Relaxed structures from a DFT study of Te on Ge's site at the coherent twin boundary on (111) in Ge (Fd-3m)

They can include metastable forms, forms that only their symmetry keeps from distorting, and reference structures, such as a clean host or a free molecule. Many lattices were held, and may come from another functional. Learned potentials proposed many of the starting structures, and made any amorphous part.

A periodic cell with the fault and a point defect at one site (239 Ge and 1 Te atoms), relaxed in r2SCAN:
240
Lattice="12.0491 -6.9566 0 0 13.9131 0 0 0 32.8123" pbc="T T T"
Ge 10.025 -3.418 0.002
Ge 4.074 -0.017 0.003
Ge 8.032 0 -0.002
Ge 10.003 3.437 0.001
Ge 2.024 3.534 0.004
Ge 7.98 6.939 0.001
Ge 4.018 6.953 -0.002
Ge 2.053 10.388 0.002
Ge 6.023 -3.475 2.45
Ge 10.029 -3.475 2.462
Ge 4.03 0.008 2.463
Ge 8.035 0 2.457
Ge 2.024 3.484 2.463
Ge 6.032 3.48 2.451
Ge 10.047 3.466 2.461
Ge 0.005 6.95 2.45
Ge 4.02 6.955 2.457
Ge 8.027 6.964 2.461
Ge 2.007 10.42 2.462
Ge 0.009 0.002 2.737
Ge 8.026 -4.633 3.284
Ge 2.057 -1.186 3.317
Ge 6.034 -1.161 3.283
Ge 10.044 -1.154 3.281
Ge 4.029 2.324 3.284
Ge 8.033 2.316 3.282
Ge 0.004 2.37 3.316
Ge 2.014 5.803 3.284
Ge 6.024 5.795 3.282
Ge 10.005 5.773 3.313
Ge 0.002 9.264 3.284
Ge 4.024 9.272 3.281
Ge 8.031 -4.638 5.74
Ge 6.028 -1.161 5.74
Ge 10.041 -1.159 5.738
Ge 4.019 2.319 5.74
Ge 8.033 2.317 5.739
Ge 2.01 5.798 5.74
Ge 6.025 5.795 5.739
Ge 0.001 9.271 5.741
Ge 4.019 9.273 5.738
Ge 2.026 -1.17 5.765
Ge 0.001 2.336 5.765
Ge 10.029 5.788 5.762
Ge 10.042 -5.797 6.556
Ge 8.035 -2.318 6.557
Ge 2.01 1.159 6.556
Ge 6.028 1.158 6.557
Ge 10.041 1.156 6.558
Ge 4.019 4.638 6.557
Ge 8.019 4.627 6.576
Ge 0 4.657 6.579
Ge 2.012 8.115 6.557
Ge 6.023 8.114 6.557
Ge 0.002 11.592 6.555
Ge 4.034 11.581 6.579
Ge 10.046 -5.796 9.033
Ge 8.038 -2.317 9.034
Ge 2.012 1.16 9.034
Ge 6.029 1.16 9.034
Ge 10.044 1.159 9.035
Ge 4.021 4.639 9.034
Ge 8.03 4.634 9.048
Ge 2.014 8.118 9.034
Ge 6.028 8.117 9.034
Ge 0.004 11.596 9.033
Ge 4.029 -2.323 9.05
Ge 0.005 4.649 9.05
Ge 8.036 -4.638 9.851
Ge 2.014 -1.16 9.852
Ge 6.033 -1.158 9.859
Ge 10.041 -1.157 9.861
Ge 0.004 2.323 9.853
Ge 4.02 2.319 9.852
Ge 8.036 2.315 9.859
Ge 2.016 5.801 9.859
Ge 6.025 5.799 9.859
Ge 10.043 5.797 9.852
Ge 0.003 9.276 9.851
Ge 4.021 9.272 9.861
Ge 8.038 -4.637 12.305
Ge 2.013 -1.158 12.306
Ge 6.032 -1.157 12.311
Ge 10.044 -1.158 12.312
Ge 0.006 2.32 12.306
Ge 4.021 2.32 12.306
Ge 8.038 2.317 12.311
Ge 2.016 5.8 12.311
Ge 6.028 5.799 12.311
Ge 10.046 5.798 12.306
Ge 0.005 9.276 12.305
Ge 4.021 9.274 12.311
Ge 6.029 -3.478 13.121
Ge 10.045 -3.479 13.122
Ge 0.004 0 13.121
Ge 4.02 0 13.121
Ge 8.037 0 13.129
Ge 2.013 3.479 13.121
Ge 6.029 3.479 13.121
Ge 10.045 3.479 13.121
Ge 0.004 6.957 13.121
Ge 4.021 6.957 13.129
Ge 8.038 6.957 13.121
Ge 2.012 10.435 13.121
Ge 6.027 -3.478 15.577
Ge 10.044 -3.479 15.578
Ge 0.003 0 15.578
Ge 4.019 0 15.577
Ge 8.036 0 15.583
Ge 2.012 3.478 15.577
Ge 6.028 3.478 15.577
Ge 10.045 3.478 15.577
Ge 0.003 6.956 15.577
Ge 4.02 6.956 15.583
Ge 8.037 6.956 15.577
Ge 2.011 10.435 15.577
Ge 10.043 -5.798 16.394
Ge 4.018 -2.319 16.393
Ge 8.035 -2.321 16.394
Ge 2.01 1.159 16.394
Ge 6.026 1.16 16.394
Ge 10.044 1.159 16.394
Ge 0.002 4.636 16.393
Ge 4.019 4.636 16.394
Ge 8.036 4.637 16.393
Ge 2.009 8.116 16.394
Ge 6.028 8.116 16.394
Ge 0.002 11.594 16.394
Ge 10.042 -5.799 18.849
Ge 4.017 -2.32 18.849
Ge 8.033 -2.322 18.848
Ge 2.01 1.158 18.849
Ge 6.025 1.159 18.849
Ge 10.043 1.158 18.848
Ge 0.002 4.635 18.85
Ge 4.018 4.635 18.849
Ge 8.035 4.636 18.849
Ge 2.007 8.114 18.848
Ge 6.027 8.115 18.848
Ge 0.001 11.592 18.849
Ge 6.025 -1.161 19.662
Ge 10.039 -1.163 19.66
Ge 0 2.316 19.665
Ge 4.016 2.317 19.666
Ge 8.034 2.316 19.662
Ge 2.01 5.795 19.662
Ge 6.025 5.796 19.662
Ge 10.042 5.796 19.664
Ge 0 9.273 19.666
Ge 4.015 9.272 19.66
Ge 8.033 9.273 19.666
Ge 2.007 12.752 19.664
Ge 6.023 -1.16 22.114
Ge 10.038 -1.164 22.112
Ge -0.001 2.316 22.118
Ge 4.016 2.317 22.12
Ge 8.033 2.315 22.114
Ge 12.048 2.315 22.12
Ge 2.009 5.793 22.115
Ge 6.024 5.796 22.114
Ge 10.041 5.795 22.118
Ge 4.013 9.271 22.112
Ge 8.031 9.273 22.12
Ge 2.007 12.751 22.118
Ge 10.04 -3.48 22.935
Ge 4.014 -0.004 22.937
Ge 8.032 -0.004 22.934
Ge 12.046 -0.009 22.928
Ge 2.006 3.476 22.937
Ge 6.028 3.477 22.929
Ge 10.037 3.475 22.936
Ge 4.015 6.954 22.935
Ge 8.031 6.951 22.937
Ge 12.048 6.954 22.938
Ge 2.008 10.432 22.935
Ge 6.017 10.434 22.928
Ge 6.016 -3.474 25.4
Ge 10.041 -3.477 25.41
Ge 0.002 -0.001 25.418
Ge 4.019 -0.001 25.411
Ge 8.035 -0.001 25.412
Ge 2.01 3.479 25.412
Ge 6.034 3.482 25.403
Ge 10.04 3.474 25.411
Ge 0.001 6.944 25.4
Ge 4.018 6.956 25.413
Ge 8.031 6.955 25.411
Ge 2.012 10.431 25.41
Ge 8.023 -4.632 26.214
Ge 2.012 -1.162 26.231
Ge 6.026 -1.16 26.232
Ge 10.043 -1.16 26.233
Ge 0.001 2.321 26.231
Ge 4.027 2.323 26.217
Ge 8.034 2.317 26.233
Ge 2.01 5.796 26.232
Ge 6.026 5.796 26.233
Ge 10.04 5.795 26.231
Ge 0.002 9.262 26.214
Ge 4.018 9.275 26.233
Ge 12.047 -4.625 28.689
Ge 6.027 -1.16 28.689
Ge 10.036 -1.159 28.691
Ge 4.032 2.327 28.671
Ge 8.031 2.312 28.691
Ge 12.048 2.294 28.667
Ge 2.01 5.797 28.69
Ge 6.019 5.797 28.691
Ge 10.026 5.787 28.69
Ge 4.016 9.268 28.691
Ge 8.012 9.285 28.667
Ge 2.02 12.743 28.69
Ge 8.032 -2.32 29.515
Ge 2.022 1.166 29.46
Ge 6.022 1.156 29.516
Ge 10.04 1.159 29.516
Ge -0.001 4.647 29.512
Ge 4.014 4.636 29.516
Ge 8.021 4.629 29.511
Ge 2.008 8.114 29.515
Ge 6.026 8.114 29.517
Ge 10.021 8.125 29.458
Ge -0.001 11.571 29.459
Ge 4.026 11.586 29.512
Ge 9.804 -5.655 31.88
Ge 2.247 1.295 31.883
Ge 0.007 11.319 31.882
Ge 4.028 -2.325 31.97
Ge 8.017 -2.3 31.972
Ge 10.039 1.139 31.975
Ge 6.047 1.164 31.974
Ge 0.003 4.649 31.969
Ge 8.028 4.632 31.968
Ge 4.034 4.653 31.974
Ge 2.019 8.09 31.972
Ge 6.009 8.121 31.975
Ge 6.035 -3.481 32.802
Te 0.001 0 32.803
Ge 6.021 3.474 32.803
Ge 0.005 6.965 32.802
